Relaxed structures: P2/c ZnWO4(110) on Pm-3m BaSnO3(110)

2 cells of ZnWO4(110) on 3 of BaSnO3(110), with [1-10] along [1-11]; the film is strained by +2.9% and −2.9% in the plane and +0.5% along its normal. The learned potential PET-MAD placed the film on the substrate, for up to three pairs of terminations. DFT then relaxed up to 6 Å on each side of the interface, with the rest of the substrate held and the rest of the film rigid, and the same atoms of each slab alone.

The interface (21 Ba, 143 O, 21 Sn, 20 W and 20 Zn atoms), relaxed in r2SCAN+rVV10:
225
Lattice="4.1233 5.8312 0 -8.2465 5.8312 0 0 0 53.76" pbc="T T F"
O -6.184 4.471 7.305
O -2.061 4.47 7.305
O 2.063 4.471 7.305
Ba -4.122 5.684 8.314
Ba 0.001 5.684 8.314
Ba -4.122 11.515 8.314
O 0.001 2.621 8.457
O -4.122 8.452 8.457
O 0.001 8.452 8.457
Sn -2.06 2.974 8.555
Sn 2.063 2.974 8.555
Sn -2.06 8.805 8.555
O -6.185 7.136 9.753
O -2.061 7.136 9.753
O 2.062 7.136 9.753
O -2.065 4.23 10.126
O 2.058 4.23 10.126
O -2.065 10.061 10.126
O -0.001 0.017 11.384
Ba -0.002 2.889 11.435
Sn -6.185 5.826 11.389
O -4.124 5.848 11.384
Sn -2.062 5.826 11.389
O -0.001 5.848 11.384
Sn 2.061 5.826 11.389
Ba -4.126 8.72 11.435
Ba -0.003 8.72 11.435
O -2.062 1.458 12.857
O -6.185 4.373 12.857
O -2.062 4.373 12.857
O 2.062 4.373 12.857
O -6.185 7.289 12.857
O -2.062 7.289 12.857
Ba 0 0 14.315
O -4.123 2.916 14.315
Sn -2.062 2.916 14.315
O 0 2.916 14.315
Sn 2.062 2.916 14.315
Ba -4.123 5.831 14.315
Ba 0 5.831 14.315
O -4.123 8.747 14.315
Sn -2.062 8.747 14.315
O -2.062 1.458 15.773
O -6.185 4.373 15.773
O -2.062 4.373 15.773
O 2.062 4.373 15.773
O -6.185 7.289 15.773
O -2.062 7.289 15.773
O 0 0 17.231
Ba -4.123 2.916 17.231
Ba 0 2.916 17.231
Sn -6.185 5.831 17.231
O -4.123 5.831 17.231
Sn -2.062 5.831 17.231
O 0 5.831 17.231
Sn 2.062 5.831 17.231
Ba -4.123 8.747 17.231
O -2.062 1.458 18.689
O -6.185 4.373 18.689
O -2.062 4.373 18.689
O 2.062 4.373 18.689
O -6.185 7.289 18.689
O -2.062 7.289 18.689
Ba 0 0 20.146
O -4.123 2.916 20.146
Sn -2.062 2.916 20.146
O 0 2.916 20.146
Sn 2.062 2.916 20.146
Ba -4.123 5.831 20.146
Ba 0 5.831 20.146
O -4.123 8.747 20.146
Sn -2.062 8.747 20.146
O -2.062 1.458 21.604
O -6.185 4.373 21.604
O -2.062 4.373 21.604
O 2.062 4.373 21.604
O -6.185 7.289 21.604
O -2.062 7.289 21.604
Sn -6.19 5.828 23.037
Sn -2.056 5.848 23.044
O -4.123 5.854 23.045
Ba -0.007 8.741 23.019
Ba -0.002 2.894 23.085
O 0.014 5.841 23.075
Sn 2.072 5.809 23.105
Ba -4.131 8.757 23.055
O -4.132 11.645 23.05
O -2.06 10.163 24.394
O 1.988 4.271 24.505
O -2.085 4.436 24.546
O -2.051 7.303 24.475
O -6.244 7.22 24.564
O 2.177 7.174 24.704
O 0.057 8.492 25.735
O -4.107 8.696 25.837
Ba -4.077 5.984 25.878
Sn -1.988 8.793 25.906
Sn -2.123 3.012 25.981
O -0.115 2.979 26.031
Ba 0.018 5.795 25.967
Sn -6.216 8.654 26.015
Ba -3.956 11.519 26.074
O -5.734 4.512 27.087
O 2.214 4.441 27.251
O -1.942 7.185 27.27
O -6.525 7.367 27.55
O -2.489 4.163 27.656
O 1.084 6.304 28.429
Zn -4.442 4.404 28.512
O -3.214 9.025 28.532
Zn 0.32 1.657 28.893
O 0.267 3.684 29.01
W 1.8 4.617 29.04
O -3.898 6.406 28.994
W -2.395 7.401 29.039
O 3.772 5.573 29.09
O -0.474 8.41 29.191
Zn -1.635 4.26 29.512
O -1.864 2.316 29.927
O -6.008 5.186 29.929
O -1.218 6.174 29.85
O -5.372 9.171 29.882
W 0.709 7.316 30.131
W -3.417 10.161 30.113
Zn -5.388 7.151 30.237
O 1.479 5.571 30.71
O -2.68 8.391 30.749
O 0.908 1.611 30.809
O -3.296 4.507 30.805
O 0.17 7.681 31.797
O -3.975 10.579 31.761
O -0.404 3.777 31.97
O -4.538 6.705 31.952
W 0.308 2.159 32.437
W -3.787 5.017 32.424
Zn 2.363 5.069 32.531
Zn -1.766 7.977 32.525
O -1.225 1.245 32.668
O 2.144 3.09 32.745
O -5.35 4.16 32.677
O -1.987 5.998 32.756
O -2.708 3.83 33.514
O -6.832 6.746 33.514
O 0.655 5.697 33.563
O -3.469 8.613 33.563
W -0.884 4.797 33.806
W -5.007 7.713 33.806
Zn 1.2 7.692 33.773
Zn -2.923 10.607 33.773
O -0.131 3.131 34.3
O -4.255 6.047 34.3
O 3.319 5.071 34.445
O -0.804 7.987 34.445
O -1.4 5.313 35.429
O -5.524 8.229 35.429
O 2.052 7.253 35.576
O -2.072 10.168 35.576
Zn 0.72 2.691 36.103
Zn -3.403 5.606 36.103
W 2.806 5.586 36.07
W -1.317 8.501 36.07
O 1.266 4.687 36.313
O -2.857 7.603 36.313
O 0.506 0.721 36.362
O -3.618 3.637 36.362
O -0.222 7.306 37.138
O -4.345 10.221 37.138
O -0.982 3.341 37.186
O -5.105 6.257 37.186
W -2.52 2.441 37.43
Zn -0.436 5.336 37.396
W -6.643 5.357 37.43
Zn -4.56 8.251 37.396
O 2.355 6.606 37.924
O -1.768 9.522 37.924
O 1.683 2.716 38.069
O -2.441 5.631 38.069
O -3.037 2.957 39.052
O -7.16 5.873 39.052
O 0.415 4.897 39.2
O -3.708 7.812 39.2
W 1.169 3.23 39.693
W -2.954 6.145 39.693
Zn 3.207 6.166 39.727
Zn -0.916 9.081 39.727
O -0.37 2.331 39.937
O -4.494 5.247 39.937
O -1.131 7.112 39.986
O -5.254 10.028 39.986
O -1.854 4.941 40.738
O -5.977 7.857 40.738
O 1.518 6.779 40.81
O -2.606 9.694 40.81
W -0.037 5.913 41.026
W -4.16 8.828 41.026
Zn -2.064 2.967 41.056
Zn -6.187 5.882 41.056
O 0.721 4.25 41.541
O -3.402 7.166 41.541
O 0.143 0.34 41.779
O -3.98 3.255 41.779
O -0.584 6.434 42.646
O -4.707 9.35 42.646
O -1.143 2.5 42.768
O -5.266 5.415 42.768
Zn 1.475 3.822 43.333
Zn -2.649 6.738 43.333
W -0.356 0.954 43.39
W -4.479 3.869 43.39
O -2.728 4.808 43.745
O 2.289 5.71 43.7
O -6.851 7.724 43.745
O -1.834 8.625 43.7
Zn 0.576 6.495 44.302
Zn -3.547 9.41 44.302
O -3.374 2.574 44.489
O -0.035 4.594 44.517
O -7.497 5.49 44.489
O -4.159 7.51 44.517
W -1.588 3.591 44.909
W -5.711 6.507 44.909
O -0.864 1.948 45.185
O -4.987 4.864 45.185
O -1.966 4.17 46.45
O -6.089 7.085 46.45

The strained slab of P2/c ZnWO4(110) alone (80 O, 20 W and 20 Zn atoms), relaxed in r2SCAN+rVV10:
120
Lattice="4.1233 5.8312 0 -8.2465 5.8312 0 0 0 33.6" pbc="T T F"
O 2.284 3.871 7.102
O -1.839 6.786 7.102
O 1.16 6.085 8.358
O -2.963 9.001 8.359
W 1.889 4.446 8.641
W -2.234 7.361 8.641
O 0.341 3.438 9.023
O -3.782 6.354 9.023
O 3.674 5.454 9.065
O -0.449 8.37 9.065
Zn -0.278 1.539 9.233
Zn -4.401 4.455 9.233
O -1.095 6.134 9.809
O -5.219 9.05 9.809
O -1.991 2.315 9.85
O -6.114 5.231 9.85
Zn -1.184 4.203 10.215
Zn -5.307 7.119 10.215
W 0.654 7.069 10.158
W -3.469 9.985 10.158
O 1.444 5.524 10.776
O -2.679 8.44 10.775
O 0.879 1.59 10.904
O -3.244 4.506 10.904
O 0.157 7.69 11.768
O -3.966 10.606 11.768
O -0.424 3.777 12.011
O -4.547 6.692 12.011
W 0.332 2.113 12.522
W -3.792 5.028 12.523
Zn 2.364 5.054 12.49
Zn -1.76 7.97 12.49
O -1.224 1.247 12.735
O -5.348 4.163 12.735
O 2.154 3.084 12.808
O -1.969 6 12.808
O -2.697 3.829 13.566
O 0.666 5.696 13.615
O -6.82 6.745 13.566
O -3.457 8.612 13.615
Zn 1.211 7.691 13.825
Zn -2.912 10.606 13.825
W -0.872 4.796 13.858
W -4.996 7.712 13.858
O -0.12 3.13 14.352
O -4.243 6.046 14.352
O 3.33 5.07 14.497
O -0.793 7.986 14.497
O -1.389 5.312 15.481
O -5.512 8.228 15.481
O 2.063 7.252 15.628
O -2.06 10.167 15.628
W 2.817 5.585 16.122
W -1.306 8.5 16.122
Zn 0.732 2.689 16.155
Zn -3.392 5.605 16.155
O -3.606 3.636 16.414
O 1.277 4.686 16.365
O -7.73 6.551 16.414
O -2.846 7.602 16.365
O -0.97 3.34 17.238
O -5.094 6.256 17.238
O -0.21 7.304 17.19
O -4.333 10.22 17.19
Zn -0.425 5.335 17.448
Zn -4.548 8.25 17.448
W -2.509 2.44 17.482
W -6.632 5.356 17.482
O 2.367 6.605 17.976
O -1.756 9.521 17.976
O 1.694 2.715 18.121
O -2.429 5.63 18.121
O -3.025 2.956 19.104
O -7.149 5.872 19.104
O 0.426 4.896 19.252
O -3.697 7.811 19.252
W 1.181 3.228 19.745
W -2.943 6.144 19.745
Zn 3.218 6.165 19.778
Zn -0.905 9.08 19.778
O -0.359 2.33 19.989
O -4.482 5.246 19.989
O -1.119 7.111 20.038
O -5.243 10.027 20.038
O -1.843 4.94 20.79
O -5.966 7.856 20.79
O 1.529 6.778 20.862
O -2.594 9.693 20.862
Zn -2.053 2.966 21.108
Zn -6.176 5.881 21.108
W -0.025 5.912 21.078
W -4.149 8.827 21.078
O 0.732 4.249 21.593
O -3.391 7.165 21.593
O 0.154 0.339 21.831
O -3.969 3.254 21.831
O -0.573 6.433 22.698
O -4.696 9.349 22.698
O -1.131 2.499 22.82
O -5.254 5.414 22.82
W -0.344 0.953 23.442
Zn 1.486 3.821 23.385
W -4.468 3.868 23.442
Zn -2.637 6.737 23.385
O -2.717 4.807 23.797
O 2.3 5.708 23.752
O -6.84 7.723 23.797
O -1.823 8.624 23.752
Zn 0.587 6.494 24.354
Zn -3.536 9.409 24.354
O -3.363 2.573 24.541
O -7.486 5.488 24.541
O -0.024 4.593 24.568
O -4.147 7.508 24.568
W -1.577 3.59 24.961
W -5.7 6.506 24.961
O -0.853 1.947 25.237
O -4.976 4.863 25.237
O -1.955 4.169 26.502
O -6.078 7.084 26.502

The interface (21 Ba, 143 O, 21 Sn, 20 W and 20 Zn atoms), relaxed in r2SCAN+rVV10:
225
Lattice="4.1233 5.8312 0 -8.2465 5.8312 0 0 0 53.76" pbc="T T F"
O -6.184 4.471 7.405
O -2.061 4.47 7.405
O 2.063 4.471 7.405
Ba -4.122 5.684 8.414
Ba 0.001 5.684 8.414
Ba -4.122 11.515 8.414
O 0.001 2.621 8.557
O -4.122 8.452 8.557
O 0.001 8.452 8.557
Sn -2.06 2.974 8.655
Sn 2.063 2.974 8.655
Sn -2.06 8.805 8.655
O -6.185 7.136 9.853
O -2.061 7.136 9.853
O 2.062 7.136 9.853
O -2.065 4.23 10.226
O 2.058 4.23 10.226
O -2.065 10.061 10.226
O -0.001 0.017 11.485
Ba -0.002 2.889 11.535
Sn -6.185 5.826 11.489
O -4.124 5.848 11.485
Sn -2.062 5.826 11.489
O -0.001 5.848 11.485
Sn 2.061 5.826 11.489
Ba -4.126 8.72 11.535
Ba -0.003 8.72 11.535
O -2.062 1.458 12.958
O -6.185 4.373 12.958
O -2.062 4.373 12.958
O 2.062 4.373 12.958
O -6.185 7.289 12.958
O -2.062 7.289 12.958
Ba 0 0 14.415
O -4.123 2.916 14.415
Sn -2.062 2.916 14.415
O 0 2.916 14.415
Sn 2.062 2.916 14.415
Ba -4.123 5.831 14.415
Ba 0 5.831 14.415
O -4.123 8.747 14.415
Sn -2.062 8.747 14.415
O -2.062 1.458 15.873
O -6.185 4.373 15.873
O -2.062 4.373 15.873
O 2.062 4.373 15.873
O -6.185 7.289 15.873
O -2.062 7.289 15.873
O 0 0 17.331
Ba -4.123 2.916 17.331
Ba 0 2.916 17.331
Sn -6.185 5.831 17.331
O -4.123 5.831 17.331
Sn -2.062 5.831 17.331
O 0 5.831 17.331
Sn 2.062 5.831 17.331
Ba -4.123 8.747 17.331
O -2.062 1.458 18.789
O -6.185 4.373 18.789
O -2.062 4.373 18.789
O 2.062 4.373 18.789
O -6.185 7.289 18.789
O -2.062 7.289 18.789
Ba 0 0 20.247
O -4.123 2.916 20.247
Sn -2.062 2.916 20.247
O 0 2.916 20.247
Sn 2.062 2.916 20.247
Ba -4.123 5.831 20.247
Ba 0 5.831 20.247
O -4.123 8.747 20.247
Sn -2.062 8.747 20.247
O -2.062 1.458 21.704
O -6.185 4.373 21.704
O -2.062 4.373 21.704
O 2.062 4.373 21.704
O -6.185 7.289 21.704
O -2.062 7.289 21.704
O -8.244 5.829 23.147
Ba 0.005 8.732 23.113
Ba -4.162 8.754 23.131
Ba 0.017 2.898 23.176
O -4.113 5.841 23.177
Sn -2.056 5.815 23.166
Sn 2.071 5.817 23.171
Sn -6.192 5.854 23.166
O -0.006 5.873 23.168
O -6.131 4.345 24.522
O 1.98 4.267 24.466
O -2.056 4.288 24.571
O 2.133 7.197 24.703
O -6.217 7.258 24.698
O -2.059 7.125 24.791
O -4.109 8.581 25.837
Sn -2.123 2.85 26.046
O -0.062 8.619 25.961
Sn -2.108 8.788 25.958
Sn 2.14 3.042 26.111
Ba -4.118 5.688 26.056
Ba -0.001 5.756 26.142
O 0.07 2.924 26.271
Ba -8.09 5.991 26.264
O 2.333 4.731 27.159
O -1.997 4.343 27.401
O -2.17 10.163 27.369
O -5.915 7.271 27.672
O -1.947 1.802 27.813
O -3.268 7.68 28.512
O 0.284 4.718 28.724
Zn 1.898 5.882 28.712
W -0.939 3.442 28.815
Zn -2.772 9.583 29.032
W -4.806 6.988 29.088
O -4.477 5.272 29.22
O 0.039 2.057 29.433
O -0.76 7.04 29.483
O -4.716 9.854 29.625
O -1.817 4.006 30.233
O 2.22 6.185 30.653
O -5.503 7.426 30.673
O -1.969 9.157 30.716
W -1.225 7.428 31.082
Zn 0.743 1.666 31.234
W 2.902 4.518 31.23
Zn -3.434 4.596 31.171
O -2.829 6.576 31.314
O 1.306 3.721 31.447
O -3.603 2.592 31.528
O -7.622 5.514 31.496
O -0.134 6.2 32.153
O -0.957 2.331 32.279
O -4.999 5.213 32.292
O -4.256 9.197 32.324
Zn -4.472 7.213 32.54
W 1.64 7.239 32.546
Zn -0.376 4.285 32.551
W -2.419 10.137 32.582
O 2.445 5.591 33.039
O -1.71 8.478 33.063
O -2.341 4.614 33.199
O -6.488 7.511 33.209
O 1.161 7.775 34.175
O -2.962 10.69 34.175
O 0.49 3.883 34.322
O -3.634 6.799 34.322
W 1.244 2.216 34.816
W -2.879 5.132 34.816
Zn 3.282 5.152 34.849
Zn -0.842 8.068 34.849
O -0.296 1.318 35.06
O -4.419 4.233 35.06
O -1.056 6.098 35.108
O -5.179 9.014 35.108
O -1.783 3.936 35.884
O 1.58 5.803 35.933
O -5.907 6.852 35.884
O -2.543 8.719 35.933
Zn -1.998 1.966 36.142
Zn -6.121 4.882 36.142
W 0.041 4.903 36.176
W -4.082 7.818 36.176
O 0.794 3.237 36.67
O -3.33 6.152 36.67
O 0.121 8.093 36.815
O -4.003 11.008 36.815
O -0.475 5.419 37.798
O -4.599 8.334 37.798
O -1.147 1.527 37.946
O -5.27 4.443 37.946
W 3.731 5.691 38.439
W -0.392 8.607 38.439
Zn 1.645 2.796 38.473
Zn -2.478 5.712 38.473
O -2.693 3.743 38.732
O 2.191 4.793 38.683
O -6.816 6.658 38.732
O -1.932 7.708 38.683
O 0.703 7.411 39.508
O -3.42 10.327 39.508
O -0.057 3.447 39.556
O -4.18 6.363 39.556
W -1.595 2.547 39.8
Zn 0.489 5.441 39.766
W -5.718 5.462 39.8
Zn -3.635 8.357 39.766
O -0.843 0.881 40.294
O -4.966 3.796 40.294
O -1.516 5.737 40.439
O -5.639 8.652 40.439
O -2.15 3.085 41.402
O -6.274 6 41.402
O 1.333 5.01 41.579
O -2.79 7.926 41.579
Zn -0.019 0.463 42.123
Zn -4.142 3.379 42.123
W 2.099 3.363 42.051
W -2.024 6.279 42.051
O 0.545 2.501 42.303
O -3.578 5.417 42.303
O -0.225 7.242 42.405
O -4.348 10.158 42.405
O -0.929 5.061 43.114
O -5.052 7.977 43.114
O 2.393 6.906 43.15
O -1.73 9.822 43.15
Zn -1.256 3.111 43.304
Zn -5.379 6.027 43.304
W 0.874 6.003 43.468
W -3.25 8.919 43.468
O -3.161 3.52 44.022
O 1.678 4.364 43.993
O -7.284 6.436 44.022
O -2.446 7.28 43.993
O -0.753 2.601 45.14
O -4.876 5.516 45.14
O 0.385 6.47 45.093
O -3.739 9.386 45.093
W 0.405 1.348 45.549
W -3.718 4.263 45.549
Zn 2.712 4.023 45.699
Zn -1.411 6.939 45.699
O -2.37 5.239 46.276
O -6.494 8.155 46.276
O 3.618 5.846 46.354
O -0.505 8.762 46.354

The strained slab of P2/c ZnWO4(110) alone (80 O, 20 W and 20 Zn atoms), relaxed in r2SCAN+rVV10:
120
Lattice="4.1233 5.8312 0 -8.2465 5.8312 0 0 0 32" pbc="T T F"
O 0.152 4.735 6.931
O -3.973 7.652 6.931
O -2.105 2.43 7.021
O -6.229 5.346 7.021
Zn 1.071 6.553 7.609
Zn -3.052 9.469 7.609
W -0.755 3.406 7.749
W -4.878 6.322 7.749
O 0.403 2.153 8.169
O -3.72 5.069 8.169
O -0.723 7.021 8.229
O -4.846 9.936 8.229
O -1.306 4.152 9.276
O 2.11 6.222 9.326
O -5.43 7.068 9.276
O -2.013 9.138 9.326
W 2.907 4.574 9.852
W -1.216 7.489 9.852
Zn 0.91 1.639 10.005
Zn -3.213 4.555 10.005
O -3.525 2.603 10.187
O 1.381 3.677 10.152
O -7.648 5.518 10.187
O -2.742 6.593 10.152
O -0.123 6.256 10.916
O -4.247 9.172 10.916
O -0.878 2.25 11.014
O -5.001 5.165 11.014
Zn -0.322 4.288 11.192
Zn -4.446 7.204 11.192
W 1.686 7.224 11.255
W -2.437 10.14 11.255
O 2.448 5.569 11.727
O -1.675 8.484 11.727
O -2.313 4.574 11.91
O -6.436 7.489 11.91
O 1.171 7.764 12.868
O -2.952 10.679 12.868
O 0.5 3.872 13.016
O -3.623 6.788 13.016
W 1.254 2.205 13.509
W -2.869 5.121 13.509
Zn 3.292 5.141 13.543
Zn -0.831 8.057 13.543
O -0.285 1.307 13.753
O -4.409 4.222 13.753
O -1.046 6.088 13.802
O -5.169 9.003 13.802
O -1.773 3.925 14.577
O 1.59 5.792 14.626
O -5.896 6.841 14.577
O -2.533 8.707 14.626
Zn -1.988 1.955 14.836
Zn -6.111 4.871 14.836
W 0.052 4.892 14.87
W -4.072 7.807 14.87
O 0.804 3.226 15.364
O -3.319 6.141 15.364
O 0.131 8.082 15.508
O -3.992 10.997 15.508
O -0.465 5.408 16.492
O -4.588 8.323 16.492
O -1.136 1.516 16.639
O -5.26 4.432 16.639
W 3.741 5.68 17.133
W -0.382 8.596 17.133
Zn 1.655 2.785 17.166
Zn -2.468 5.701 17.166
O -2.682 3.732 17.425
O 2.201 4.782 17.377
O -6.806 6.647 17.425
O -1.922 7.697 17.377
O -0.046 3.436 18.25
O -4.17 6.352 18.25
O 0.714 7.4 18.201
O -3.409 10.316 18.201
W -1.585 2.536 18.493
Zn 0.499 5.43 18.459
W -5.708 5.451 18.493
Zn -3.624 8.346 18.459
O -0.832 0.87 18.987
O -4.956 3.785 18.987
O -1.505 5.726 19.132
O -5.629 8.641 19.132
O -2.14 3.074 20.095
O -6.263 5.989 20.095
O 1.344 4.999 20.273
O -2.779 7.915 20.273
W 2.109 3.352 20.744
W -2.014 6.268 20.744
Zn -0.008 0.452 20.816
Zn -4.132 3.368 20.816
O 0.555 2.49 20.996
O -3.568 5.406 20.996
O -0.214 7.231 21.098
O -4.338 10.147 21.098
O -0.919 5.05 21.807
O 2.404 6.895 21.844
O -5.042 7.966 21.807
O -1.72 9.811 21.844
Zn -1.246 3.1 21.998
Zn -5.369 6.016 21.998
W 0.884 5.992 22.162
W -3.239 8.908 22.162
O -3.151 3.509 22.715
O 1.688 4.353 22.687
O -7.274 6.425 22.715
O -2.435 7.269 22.687
O -0.743 2.59 23.833
O -4.866 5.505 23.833
O 0.395 6.459 23.786
O -3.728 9.375 23.786
W 0.415 1.337 24.242
W -3.708 4.252 24.242
Zn 2.722 4.012 24.393
Zn -1.401 6.928 24.393
O -2.36 5.228 24.97
O 3.628 5.835 25.047
O -6.483 8.143 24.97
O -0.495 8.751 25.047
